Relaxed structures: I-42m Cu2CdGeSe4(001) on F-43m ZnSe(100)

1 cell of Cu2CdGeSe4(001) on 2 of ZnSe(100), with [100] along [001]; the film is strained by −1.9% and −1.9% in the plane and +2.7% along its normal. The learned potential PET-MAD placed the film on the substrate, for up to three pairs of terminations. DFT then relaxed up to 6 Å on each side of the interface, with the rest of the substrate held and the rest of the film rigid, and the same atoms of each slab alone.

The interface (4 Cd, 8 Cu, 4 Ge, 30 Se and 14 Zn atoms), relaxed in r2SCAN+rVV10:
60
Lattice="3.9914 3.9914 0 -3.9914 3.9914 0 0 0 53.76" pbc="T T F"
Zn 1.99 2.002 6.914
Se -0.246 1.996 7.038
Se 0.238 5.988 7.033
Zn -0.005 3.993 8.501
Zn 3.988 3.991 8.5
Se -2 4.002 9.93
Se 1.991 3.98 9.929
Zn -1.996 1.996 11.341
Zn 1.996 1.996 11.341
Se 0 1.996 12.752
Se 0 5.987 12.752
Zn 0 0 14.163
Zn 0 3.991 14.163
Se -1.996 3.991 15.574
Se 1.996 3.991 15.574
Zn -1.996 1.996 16.986
Zn 1.996 1.996 16.986
Se 0 1.996 18.397
Se 0 5.987 18.397
Zn -3.986 3.991 19.803
Zn 0.005 3.991 19.805
Se -1.991 3.973 21.212
Se 2.002 4.007 21.212
Zn -1.987 5.986 22.579
Zn -1.987 1.994 22.655
Se 0.047 1.951 24.03
Se -0.028 6.025 24.03
Zn 0.012 3.988 25.267
Cu -3.979 3.988 25.37
Se -2.015 3.879 26.756
Se 2.039 4.098 26.755
Ge -1.984 1.992 28.242
Cd -1.983 5.984 28.32
Se -0.154 1.986 29.798
Se 0.179 5.989 29.799
Cu -3.978 3.987 31.098
Cu 0.015 3.987 31.087
Se 2.009 3.838 32.395
Se -1.982 4.139 32.391
Cd -1.987 1.994 33.919
Ge -1.986 5.983 33.92
Se 0.158 1.989 35.446
Se -0.14 5.983 35.447
Cu -3.977 3.985 36.755
Cu 0.012 3.986 36.753
Se -1.982 3.838 38.062
Se 2.01 4.139 38.058
Ge -1.986 1.992 39.587
Cd -1.987 5.986 39.586
Se -0.14 1.992 41.114
Se 0.158 5.98 41.112
Cu -3.979 3.986 42.42
Cu 0.015 3.985 42.422
Se 2.002 3.853 43.714
Se -1.974 4.121 43.71
Ge -1.985 5.982 45.224
Cd -1.985 1.993 45.311
Se 0.212 1.768 46.785
Se -0.19 6.204 46.781
Cu 0.007 3.986 46.855

The strained slab of I-42m Cu2CdGeSe4(001) alone (4 Cd, 8 Cu, 4 Ge and 16 Se atoms), relaxed in r2SCAN+rVV10:
32
Lattice="3.9914 3.9914 0 -3.9914 3.9914 0 0 0 33.6" pbc="T T F"
Cu -3.977 3.982 6.671
Se -1.757 3.784 6.76
Se 1.786 4.182 6.76
Ge -1.981 1.987 8.333
Cd -1.98 5.979 8.254
Se -0.119 1.977 9.841
Se 0.149 5.992 9.842
Cu -3.978 3.985 11.149
Cu 0.016 3.984 11.13
Se 2.011 3.834 12.443
Se -1.98 4.135 12.438
Cd -1.986 1.99 13.966
Ge -1.984 5.979 13.968
Se 0.16 1.985 15.493
Se -0.138 5.979 15.494
Cu -3.975 3.981 16.802
Cu 0.013 3.982 16.8
Se -1.981 3.834 18.109
Se 2.011 4.135 18.105
Ge -1.984 1.988 19.635
Cd -1.986 5.982 19.633
Se -0.138 1.988 21.161
Se 0.16 5.976 21.16
Cu -3.978 3.982 22.467
Cu 0.016 3.981 22.469
Se 2.003 3.849 23.761
Se -1.973 4.117 23.757
Ge -1.983 5.978 25.271
Cd -1.983 1.989 25.358
Se 0.214 1.764 26.832
Se -0.189 6.2 26.829
Cu 0.009 3.982 26.903

The interface (4 Cd, 8 Cu, 4 Ge, 30 Se and 14 Zn atoms), relaxed in r2SCAN+rVV10:
60
Lattice="3.9914 3.9914 0 -3.9914 3.9914 0 0 0 56" pbc="T T F"
Se -0.01 1.993 6.66
Zn -0.003 0.492 8.386
Zn 0 3.499 8.383
Se -1.997 3.993 9.703
Se 1.991 3.994 9.706
Zn -1.974 5.989 11.133
Zn 1.976 5.99 11.135
Se 0 1.996 12.54
Se 0 5.987 12.54
Zn 0 0 13.951
Zn 0 3.991 13.951
Se -1.996 3.991 15.362
Se 1.996 3.991 15.362
Zn -1.996 1.996 16.773
Zn 1.996 1.996 16.773
Se 0 1.996 18.184
Se 0 5.987 18.184
Zn 0 0 19.596
Zn 0 3.991 19.596
Se -1.996 3.98 21.02
Se 1.996 3.996 20.998
Zn 2.002 2.013 22.396
Zn 1.99 5.957 22.43
Se 0.015 2.033 23.835
Se -0.015 6.024 23.851
Zn -0.47 4.048 25.163
Zn -3.527 4.069 25.173
Se -1.995 3.692 26.857
Cu -1.725 5.372 28.612
Se 0.134 1.928 29.22
Se 0.495 5.521 29.215
Cd -3.661 3.718 30.683
Ge 0.33 3.724 30.774
Se -1.533 3.736 32.276
Se 2.197 3.712 32.266
Cu -1.669 1.728 33.554
Cu -1.673 5.722 33.576
Se 0.325 1.578 34.87
Se 0.325 5.87 34.866
Ge -3.67 3.723 36.396
Cd 0.32 3.725 36.394
Se -1.824 3.723 37.922
Se 2.465 3.72 37.921
Cu -1.672 1.726 39.228
Cu -1.67 5.716 39.23
Se 0.325 1.879 40.533
Se 0.325 5.57 40.537
Cd -3.671 3.725 42.061
Ge 0.322 3.723 42.063
Se -1.526 3.72 43.588
Se 2.167 3.723 43.589
Cu -1.67 1.725 44.897
Cu -1.672 5.717 44.895
Se 0.317 1.593 46.189
Se 0.333 5.852 46.185
Ge -3.669 3.722 47.699
Cd 0.323 3.724 47.786
Cu -1.677 1.726 49.331
Se 2.52 3.499 49.26
Se -1.875 3.944 49.257
